Relaxed structures: Fm-3m Al(110) on Pm-3m ThTe(110)

11 cells of Al(110) on 6 of ThTe(110), with [3-3-2] along [1-12]; the film is strained by +1.1% and +1.1% in the plane and −0.7% along its normal. The learned potential PET-MAD placed the film on the substrate, for up to three pairs of terminations. DFT then relaxed up to 6 Å on each side of the interface, with the rest of the substrate held and the rest of the film rigid, and the same atoms of each slab alone.

The interface (Al99Te30Th30), relaxed in r2SCAN+rVV10:
159
Lattice="7.704 5.4475 0 -7.704 10.895 0 0 0 38.4" pbc="T T F"
Te 1.916 2.73 6.871
Te -1.936 8.178 6.871
Te 1.916 8.178 6.871
Te 5.768 8.178 6.871
Te -1.936 13.625 6.871
Te 1.916 13.625 6.871
Th -0.014 5.456 7.209
Th 3.838 5.456 7.209
Th 7.69 5.456 7.209
Th -3.866 10.903 7.209
Th -0.014 10.903 7.209
Th 3.838 10.903 7.209
Th -0.005 2.727 9.687
Th 3.847 2.727 9.687
Te -1.932 5.449 9.745
Te 1.92 5.449 9.745
Te 5.772 5.449 9.745
Th -3.857 8.175 9.687
Th -0.005 8.175 9.687
Th 3.847 8.175 9.687
Te -5.784 10.896 9.745
Te -1.932 10.896 9.745
Te 1.92 10.896 9.745
Th -0.005 13.622 9.687
Th 0 0 12.424
Te -1.926 2.724 12.424
Te 1.926 2.724 12.424
Th -3.852 5.447 12.424
Th 0 5.448 12.424
Th 3.852 5.447 12.424
Te -5.778 8.171 12.424
Te -1.926 8.171 12.424
Te 1.926 8.171 12.424
Th -3.852 10.895 12.424
Th 0 10.895 12.424
Te -1.926 13.619 12.424
Th 3.841 2.748 15.097
Te 5.783 5.48 15.094
Te -5.782 10.896 15.088
Te -1.936 10.856 15.094
Th 0.001 13.591 15.101
Th 0.004 2.751 15.16
Te -1.927 5.445 15.178
Te 1.954 5.459 15.168
Th -3.861 8.132 15.158
Th -0.019 8.151 15.196
Th 3.86 8.186 15.2
Te 1.891 10.874 15.17
Te -1.937 13.618 17.611
Te 1.954 2.715 17.747
Te 1.891 13.621 17.727
Te -1.887 2.735 17.8
Te -1.966 8.147 17.809
Te 1.912 8.153 17.773
Th -3.857 10.935 17.829
Th -0.008 16.272 17.834
Th 3.996 5.438 17.967
Th -0.16 10.939 17.967
Th 0.144 5.484 18.321
Th 3.655 10.809 18.325
Al -1.347 14.887 20.442
Al -0.474 7.854 20.532
Al 4.18 8.3 20.512
Al -2.628 12.19 20.46
Al 1.411 3.381 20.567
Al -1.977 5.342 20.621
Al 2.662 5.904 20.619
Al -4.103 9.745 20.644
Al 1.032 10.228 20.629
Al 2.242 12.751 20.558
Al 0.077 0.965 20.686
Al 3.932 3.613 21.724
Al -0.231 12.533 21.738
Al -6.578 9.555 21.83
Al -5.13 12.038 21.829
Al -1.023 3.108 21.927
Al 0.376 5.574 21.912
Al 5.27 6.103 21.851
Al -2.999 7.584 21.886
Al -1.591 10.042 21.862
Al 3.334 10.57 21.897
Al 1.853 8.071 22.032
Al -1.318 14.773 23.248
Al 1.476 3.365 23.33
Al 2.886 5.79 23.332
Al -0.597 7.83 23.341
Al 4.287 8.311 23.341
Al -4.098 9.814 23.332
Al 0.809 10.351 23.335
Al -2.692 12.271 23.25
Al 2.217 12.77 23.324
Al 0.089 0.876 23.351
Al -2.006 5.355 23.353
Al -0.974 3.103 24.743
Al 3.949 3.596 24.69
Al 5.346 6.071 24.727
Al -3.04 7.591 24.735
Al -6.565 9.549 24.703
Al -1.656 10.069 24.725
Al 3.243 10.555 24.747
Al -5.148 12.037 24.704
Al -0.258 12.544 24.691
Al 0.448 5.588 24.752
Al 1.847 8.07 24.769
Al 0.094 0.889 26.136
Al 1.495 3.365 26.136
Al -2.007 5.346 26.136
Al 2.896 5.841 26.136
Al -0.606 7.822 26.136
Al 4.297 8.317 26.136
Al -4.108 9.803 26.136
Al 0.795 10.298 26.136
Al -2.707 12.279 26.136
Al 2.196 12.774 26.136
Al -1.306 14.755 26.136
Al -0.957 3.117 27.561
Al 3.946 3.612 27.561
Al 0.444 5.593 27.561
Al 5.346 6.088 27.561
Al -3.058 7.574 27.561
Al 1.845 8.069 27.561
Al -6.56 9.555 27.561
Al -1.657 10.05 27.561
Al 3.245 10.545 27.561
Al -5.159 12.031 27.561
Al -0.256 12.526 27.561
Al 0.095 0.888 28.916
Al 1.496 3.365 28.916
Al -2.006 5.346 28.916
Al 2.897 5.841 28.916
Al -0.605 7.822 28.916
Al 4.298 8.317 28.916
Al -4.107 9.803 28.916
Al 0.796 10.298 28.916
Al -2.706 12.279 28.916
Al 2.196 12.774 28.916
Al -1.305 14.755 28.916
Al -0.96 3.108 30.384
Al 3.942 3.603 30.384
Al 0.441 5.584 30.384
Al 5.343 6.08 30.384
Al -3.061 7.565 30.384
Al 1.841 8.06 30.384
Al -6.563 9.546 30.384
Al -1.661 10.041 30.384
Al 3.242 10.537 30.384
Al -5.162 12.022 30.384
Al -0.26 12.518 30.384
Al 0.09 0.88 31.671
Al 1.49 3.356 31.671
Al -2.011 5.337 31.671
Al 2.891 5.832 31.671
Al -0.611 7.813 31.671
Al 4.292 8.308 31.671
Al -4.112 9.794 31.671
Al 0.79 10.289 31.671
Al -2.712 12.27 31.671
Al 2.191 12.765 31.671
Al -1.311 14.746 31.671

The strained slab of Fm-3m Al(110) alone (Al99), relaxed in r2SCAN+rVV10:
99
Lattice="7.704 5.4475 0 -7.704 10.895 0 0 0 25.6" pbc="T T F"
Al 0.075 0.872 7.177
Al 1.475 3.348 7.177
Al -2.026 5.329 7.177
Al 2.876 5.824 7.177
Al -0.626 7.805 7.177
Al 4.277 8.3 7.177
Al -4.127 9.786 7.177
Al 0.775 10.281 7.177
Al -2.727 12.262 7.177
Al 2.176 12.757 7.177
Al -1.326 14.738 7.177
Al -0.976 3.1 8.518
Al 3.927 3.595 8.517
Al 0.425 5.577 8.518
Al 5.327 6.072 8.517
Al -3.077 7.557 8.518
Al 1.825 8.053 8.518
Al -6.579 9.538 8.517
Al -1.676 10.034 8.518
Al 3.226 10.529 8.518
Al -5.178 12.014 8.517
Al -0.275 12.51 8.518
Al 0.075 0.873 9.957
Al 1.476 3.349 9.957
Al -2.026 5.33 9.957
Al 2.877 5.825 9.957
Al -0.625 7.806 9.957
Al 4.277 8.301 9.957
Al -4.127 9.787 9.957
Al 0.775 10.282 9.957
Al -2.726 12.263 9.957
Al 2.176 12.758 9.957
Al -1.326 14.739 9.957
Al -0.975 3.102 11.366
Al 3.927 3.597 11.366
Al 0.425 5.578 11.366
Al 5.328 6.073 11.366
Al -3.076 7.559 11.366
Al 1.826 8.054 11.366
Al -6.578 9.54 11.366
Al -1.676 10.035 11.366
Al 3.227 10.53 11.366
Al -5.177 12.016 11.366
Al -0.275 12.511 11.366
Al 0.076 0.874 12.794
Al 1.477 3.35 12.794
Al -2.025 5.331 12.794
Al 2.877 5.826 12.794
Al -0.625 7.807 12.794
Al 4.278 8.303 12.794
Al -4.126 9.788 12.794
Al 0.776 10.284 12.794
Al -2.726 12.264 12.794
Al 2.177 12.76 12.794
Al -1.325 14.741 12.794
Al -0.975 3.102 14.22
Al 3.927 3.597 14.22
Al 0.425 5.578 14.22
Al 5.328 6.073 14.22
Al -3.076 7.559 14.22
Al 1.826 8.054 14.22
Al -6.578 9.54 14.22
Al -1.676 10.035 14.22
Al 3.227 10.53 14.22
Al -5.178 12.016 14.22
Al -0.275 12.511 14.22
Al 0.077 0.874 15.575
Al 1.478 3.35 15.575
Al -2.024 5.331 15.575
Al 2.878 5.826 15.575
Al -0.623 7.807 15.575
Al 4.279 8.302 15.575
Al -4.125 9.788 15.575
Al 0.777 10.283 15.575
Al -2.725 12.264 15.575
Al 2.178 12.759 15.575
Al -1.324 14.74 15.575
Al -0.979 3.094 17.042
Al 3.924 3.589 17.042
Al 0.422 5.57 17.042
Al 5.324 6.065 17.042
Al -3.08 7.551 17.042
Al 1.823 8.046 17.042
Al -6.582 9.532 17.042
Al -1.679 10.027 17.042
Al 3.223 10.522 17.042
Al -5.181 12.008 17.042
Al -0.278 12.503 17.042
Al 0.071 0.865 18.33
Al 1.472 3.341 18.33
Al -2.03 5.322 18.33
Al 2.873 5.817 18.33
Al -0.629 7.798 18.33
Al 4.273 8.293 18.33
Al -4.131 9.779 18.33
Al 0.772 10.274 18.33
Al -2.73 12.255 18.33
Al 2.172 12.751 18.33
Al -1.33 14.731 18.33
